Relaxed structures from a DFT study of one Li atom on free-standing pristine hexagonal bilayer SiO2

They can include metastable forms and reference structures, such as a clean host or a free molecule. Learned potentials proposed many of the starting structures, and made any amorphous part.

A slab (LiO56Si28, net moment 1 μB), relaxed in r2SCAN+rVV10:
85
Lattice="13.1546 4.5569 0 -10.5236 9.1137 0 0 0 18" pbc="T T F"
O 1.315 2.279 6.64
O 3.947 2.274 6.625
O 5.261 4.55 6.646
O 0.002 4.555 6.641
O -6.571 6.829 6.612
O -3.943 6.826 6.646
O -1.313 6.832 6.648
O 1.317 6.833 6.648
O 3.946 6.831 6.648
O 6.574 6.828 6.647
O 9.206 6.83 6.643
O -7.886 9.11 6.624
O -2.632 9.107 6.648
O 2.63 9.11 6.628
O 7.89 9.105 6.646
O -3.946 11.385 6.649
O -1.316 11.388 6.641
O 1.311 11.387 6.645
O 3.949 11.382 6.625
O -1.321 2.283 6.653
O 10.517 4.556 6.653
Si -7.888 7.588 7.142
Si 2.631 1.515 7.158
Si -0.001 3.036 7.181
Si 5.26 3.03 7.177
Si -5.263 6.07 7.171
Si 0.002 6.071 7.183
Si 5.26 6.068 7.183
Si 10.521 6.074 7.188
Si -2.63 7.588 7.183
Si 2.632 7.596 7.178
Si 7.891 7.586 7.183
Si -2.628 10.627 7.183
Si 2.63 10.629 7.162
Si -0.003 12.15 7.182
O 2.66 1.517 8.776
O 5.247 3.02 8.791
O 0.012 3.062 8.795
O -5.283 6.08 8.787
O 0.005 6.073 8.796
O 5.256 6.063 8.796
O 10.498 6.091 8.801
O -7.858 7.571 8.763
O -2.635 7.584 8.796
O 2.634 7.611 8.793
O 7.883 7.589 8.796
O -2.627 10.626 8.796
O 2.647 10.607 8.78
O -0.022 12.133 8.796
Si 2.626 1.53 10.373
Si -0.009 3.044 10.398
Si 5.261 3.021 10.4
Si -5.267 6.067 10.395
Si 0.006 6.079 10.406
Si 5.252 6.061 10.405
Si 10.517 6.083 10.405
Si -7.88 7.581 10.355
Si -2.633 7.583 10.405
Si 2.636 7.603 10.402
Si 7.881 7.585 10.406
Si -2.627 10.623 10.406
Si 2.614 10.631 10.377
Si -0.012 12.161 10.4
O 3.944 2.246 10.948
O 5.247 4.539 10.944
O -6.594 6.83 10.946
O -3.964 6.84 10.941
O -1.331 6.801 10.946
O 3.933 6.817 10.945
O 6.566 6.824 10.947
O 1.298 6.884 10.943
O -7.992 9.106 10.942
O -2.617 9.103 10.946
O 2.684 9.13 10.948
O 7.873 9.109 10.941
O -3.952 11.373 10.943
O 3.887 11.501 10.945
O 1.285 2.226 10.961
O -1.334 2.311 10.964
O 0.054 4.558 10.952
O 10.524 4.562 10.966
O 9.197 6.832 10.956
O -1.318 11.394 10.954
O 1.314 11.4 10.96
Li -10.015 8.877 11.388

A slab (LiO56Si28, net moment 1 μB), relaxed in r2SCAN+rVV10:
85
Lattice="13.1546 4.5569 0 -10.5236 9.1137 0 0 0 18" pbc="T T F"
O 10.531 4.554 6.645
O -6.585 6.819 6.646
O 9.204 6.821 6.649
O 2.644 9.105 6.627
O -1.325 11.396 6.631
O 1.304 11.37 6.637
O 3.943 11.396 6.64
O -1.32 2.29 6.664
O 1.315 2.272 6.663
O 3.942 2.287 6.653
O -5.25 4.551 6.662
O 0.01 4.555 6.655
O 5.276 4.555 6.659
O -3.957 6.84 6.66
O -1.327 6.822 6.66
O 1.304 6.843 6.659
O 3.938 6.818 6.657
O 6.571 6.843 6.66
O -7.874 9.113 6.661
O -2.624 9.109 6.659
O -3.954 11.379 6.659
Si 2.633 1.519 7.196
Si 0.003 3.037 7.198
Si 5.261 3.036 7.195
Si -5.268 6.07 7.193
Si -0.005 6.072 7.195
Si 5.261 6.073 7.195
Si 10.526 6.072 7.186
Si -7.893 7.591 7.181
Si -2.637 7.59 7.196
Si 2.628 7.592 7.184
Si 7.896 7.587 7.194
Si -2.63 10.63 7.186
Si 2.631 10.625 7.158
Si -0.004 12.147 7.163
O 2.661 1.529 8.81
O 5.266 3.039 8.808
O 0.006 3.066 8.811
O -5.277 6.071 8.807
O -0.007 6.078 8.808
O 5.257 6.079 8.808
O 10.5 6.069 8.802
O -7.883 7.563 8.798
O -2.642 7.593 8.809
O 2.628 7.613 8.8
O 7.902 7.581 8.808
O -2.613 10.639 8.802
O 2.629 10.592 8.778
O -0.027 12.126 8.782
Si 2.641 1.525 10.414
Si 0.013 3.045 10.416
Si 5.267 3.042 10.418
Si -5.272 6.063 10.416
Si -0.011 6.078 10.418
Si 5.258 6.079 10.417
Si 10.538 6.085 10.403
Si -7.885 7.602 10.398
Si -2.646 7.594 10.418
Si 2.624 7.595 10.408
Si 7.899 7.58 10.417
Si -2.627 10.632 10.41
Si 2.64 10.616 10.371
Si -0.014 12.153 10.376
O 1.35 11.444 10.95
O -1.329 2.321 10.972
O 1.31 2.253 10.979
O 3.943 2.3 10.967
O -5.199 4.544 10.955
O 0.047 4.562 10.967
O 5.29 4.561 10.959
O 10.652 4.551 10.967
O -6.635 6.755 10.959
O -1.353 6.794 10.958
O 3.922 6.813 10.953
O 9.186 6.762 10.962
O -3.994 6.886 10.956
O 1.282 6.889 10.952
O 6.556 6.87 10.958
O -7.844 9.112 10.971
O -2.594 9.116 10.955
O 2.667 9.124 10.958
O -3.945 11.381 10.954
O -1.313 11.414 10.959
O 3.868 11.516 10.962
Li 2.422 13.163 11.373

A slab (LiO56Si28, net moment 1 μB), relaxed in r2SCAN+rVV10:
85
Lattice="13.1546 4.5569 0 -10.5236 9.1137 0 0 0 18" pbc="T T F"
O -1.315 2.293 6.332
O 1.316 2.269 6.334
O 3.945 2.294 6.331
O 6.573 2.278 6.325
O -5.242 4.558 6.33
O 0.018 4.56 6.329
O 5.274 4.566 6.331
O 10.538 4.561 6.296
O -6.574 6.825 6.33
O -3.945 6.846 6.33
O -1.315 6.831 6.33
O 1.314 6.849 6.33
O 3.945 6.835 6.329
O 6.577 6.849 6.331
O 9.209 6.827 6.324
O -7.869 9.116 6.335
O -2.619 9.118 6.324
O 2.646 9.12 6.324
O -1.321 11.403 6.301
O 1.316 11.385 6.296
O 3.95 11.406 6.332
Si 10.53 6.075 6.849
Si 2.634 10.64 6.849
Si 0.004 12.154 6.818
Si 2.638 1.521 6.872
Si 0.009 3.042 6.868
Si 5.264 3.047 6.867
Si -5.253 6.076 6.869
Si 0.005 6.079 6.867
Si 5.264 6.084 6.868
Si -7.881 7.597 6.869
Si -2.626 7.599 6.865
Si 2.634 7.601 6.864
Si 7.899 7.596 6.865
Si -2.63 10.638 6.852
O 0.005 12.155 8.441
O 2.646 1.522 8.484
O 0.003 3.047 8.481
O 5.271 3.05 8.479
O 10.522 6.039 8.468
O -5.249 6.071 8.481
O 0.004 6.079 8.48
O 5.261 6.091 8.48
O -7.878 7.584 8.482
O -2.624 7.608 8.477
O 2.631 7.613 8.477
O 7.91 7.587 8.478
O -2.614 10.649 8.466
O 2.6 10.649 8.468
Si -0.004 12.148 10.033
Si 2.647 1.519 10.094
Si 0.019 3.047 10.089
Si 5.266 3.056 10.089
Si -5.242 6.069 10.092
Si 0.002 6.08 10.09
Si 5.259 6.095 10.091
Si 10.539 6.087 10.069
Si -7.867 7.593 10.09
Si -2.624 7.607 10.087
Si 2.624 7.607 10.087
Si 7.903 7.587 10.088
Si -2.631 10.644 10.075
Si 2.65 10.639 10.069
O -1.305 2.28 10.631
O 1.331 2.285 10.635
O 3.964 2.278 10.633
O 6.599 2.315 10.622
O -5.212 4.547 10.629
O 10.637 4.549 10.647
O -0.002 4.562 10.634
O 5.247 4.576 10.629
O -6.568 6.81 10.634
O -3.938 6.848 10.629
O 1.323 6.832 10.63
O 6.58 6.847 10.63
O 9.203 6.783 10.624
O -1.307 6.852 10.628
O 3.955 6.878 10.629
O -7.864 9.111 10.635
O -2.626 9.131 10.622
O 2.581 9.134 10.624
O -1.295 11.399 10.61
O 3.959 11.392 10.632
O 1.37 11.497 10.647
Li 1.835 13.213 11.704

A slab (LiO56Si28, net moment 1 μB), relaxed in r2SCAN+rVV10:
85
Lattice="13.1546 4.5569 0 -10.5236 9.1137 0 0 0 18" pbc="T T F"
O -1.295 2.269 6.294
O 1.34 2.255 6.299
O 3.969 2.267 6.321
O -5.228 4.546 6.332
O 0.033 4.544 6.294
O 5.292 4.543 6.327
O 10.557 4.545 6.322
O -6.559 6.812 6.328
O -3.929 6.835 6.332
O -1.298 6.817 6.33
O 1.333 6.827 6.322
O 3.965 6.813 6.328
O 6.596 6.83 6.327
O 9.226 6.814 6.33
O -7.864 9.094 6.322
O -2.596 9.105 6.327
O 2.658 9.096 6.327
O -3.925 11.374 6.328
O -1.295 11.39 6.328
O 1.335 11.371 6.329
O 3.963 11.379 6.328
Si 2.655 1.5 6.849
Si 0.026 3.023 6.816
Si 0.022 6.058 6.847
Si 10.551 6.065 6.847
Si 5.285 3.023 6.862
Si -5.238 6.065 6.869
Si 5.286 6.061 6.865
Si -7.872 7.575 6.864
Si -2.609 7.587 6.866
Si 2.653 7.577 6.862
Si 7.914 7.584 6.866
Si -2.606 10.623 6.866
Si 2.652 10.614 6.865
Si 0.025 12.14 6.863
O 0.024 3.025 8.438
O 2.637 1.509 8.464
O 5.277 3.02 8.474
O 0.03 6.024 8.466
O -5.243 6.071 8.481
O 5.287 6.061 8.477
O 10.586 6.076 8.466
O -7.879 7.58 8.476
O -2.6 7.596 8.479
O 2.644 7.569 8.475
O 7.913 7.576 8.479
O -2.603 10.629 8.478
O 2.648 10.607 8.478
O 0.027 12.154 8.476
Si 0.035 3.02 10.03
Si 2.651 1.497 10.072
Si 5.278 3.021 10.085
Si -5.241 6.073 10.091
Si 0.014 6.072 10.067
Si 5.286 6.059 10.088
Si 10.536 6.067 10.067
Si -7.882 7.573 10.087
Si -2.613 7.601 10.087
Si 2.653 7.567 10.085
Si 7.905 7.59 10.087
Si -2.605 10.636 10.089
Si 2.645 10.604 10.088
Si 0.031 12.148 10.085
O 1.329 2.276 10.608
O 3.959 2.258 10.62
O -1.336 2.364 10.646
O -0.086 4.535 10.645
O 5.274 4.539 10.626
O -5.246 4.551 10.633
O 10.602 4.562 10.622
O -6.558 6.833 10.63
O -3.93 6.846 10.633
O -1.294 6.827 10.63
O 1.351 6.767 10.622
O 3.974 6.825 10.627
O 6.602 6.816 10.632
O 9.23 6.826 10.63
O -7.905 9.098 10.619
O -2.582 9.117 10.631
O 2.621 9.083 10.627
O -3.932 11.375 10.626
O -1.303 11.425 10.627
O 1.333 11.371 10.628
O 3.966 11.355 10.626
Li -1.804 4.08 11.706

A slab (LiO56Si28, net moment 1 μB), relaxed in r2SCAN+rVV10:
85
Lattice="13.1546 4.5569 0 -10.5236 9.1137 0 0 0 18" pbc="T T F"
O -1.371 2.355 6.841
O 5.319 4.568 6.846
O -6.589 6.79 6.841
O -1.338 6.788 6.845
O 9.166 6.791 6.841
O 1.294 6.891 6.847
O -7.801 9.109 6.84
O 2.682 9.126 6.839
O -3.974 11.346 6.848
O -1.338 11.44 6.841
O 1.264 2.192 6.852
O 3.912 2.351 6.89
O -5.2 4.562 6.852
O 0.077 4.561 6.889
O 10.55 4.565 6.85
O 3.915 6.795 6.854
O -3.962 6.883 6.852
O 6.541 6.898 6.852
O -2.574 9.118 6.856
O 1.289 11.35 6.854
O 3.941 11.424 6.85
Si 2.639 1.509 7.369
Si -0.018 3.038 7.368
Si 5.279 3.055 7.391
Si -5.252 6.079 7.388
Si 0.008 6.097 7.391
Si 5.258 6.088 7.389
Si 10.503 6.079 7.388
Si -7.879 7.585 7.387
Si -2.624 7.599 7.388
Si 2.633 7.615 7.388
Si 7.887 7.602 7.388
Si -2.622 10.64 7.387
Si 2.635 10.646 7.393
Si 0.004 12.158 7.393
Li 0.477 0.825 9
O 2.498 1.465 9
O 0.015 2.894 9
O 5.275 3.052 9
O -5.251 6.081 9
O 0.001 6.09 9
O 5.259 6.073 9
O 10.494 6.123 9
O -7.837 7.597 9
O -2.612 7.592 9
O 2.625 7.603 9
O 7.885 7.599 9
O -2.64 10.642 9
O 2.644 10.584 9
O -0.055 12.134 9
Si 2.639 1.509 10.631
Si -0.018 3.038 10.631
Si 5.279 3.055 10.609
Si -5.252 6.079 10.612
Si 0.008 6.097 10.609
Si 5.258 6.088 10.612
Si 10.503 6.079 10.613
Si -7.879 7.585 10.613
Si -2.624 7.599 10.612
Si 2.633 7.615 10.613
Si 7.887 7.602 10.612
Si -2.622 10.64 10.613
Si 2.635 10.646 10.607
Si 0.003 12.158 10.607
O 1.262 2.19 11.148
O 3.91 2.353 11.11
O -5.198 4.562 11.148
O 0.08 4.561 11.111
O 10.553 4.564 11.149
O 3.913 6.793 11.146
O -3.963 6.885 11.148
O 6.539 6.9 11.148
O -2.571 9.118 11.144
O 1.288 11.348 11.146
O 3.94 11.426 11.15
O -1.373 2.357 11.159
O 5.322 4.568 11.154
O -6.59 6.788 11.159
O -1.339 6.786 11.155
O 9.165 6.788 11.159
O 1.292 6.894 11.153
O -7.798 9.109 11.159
O 2.685 9.126 11.161
O -3.975 11.343 11.151
O -1.339 11.442 11.159
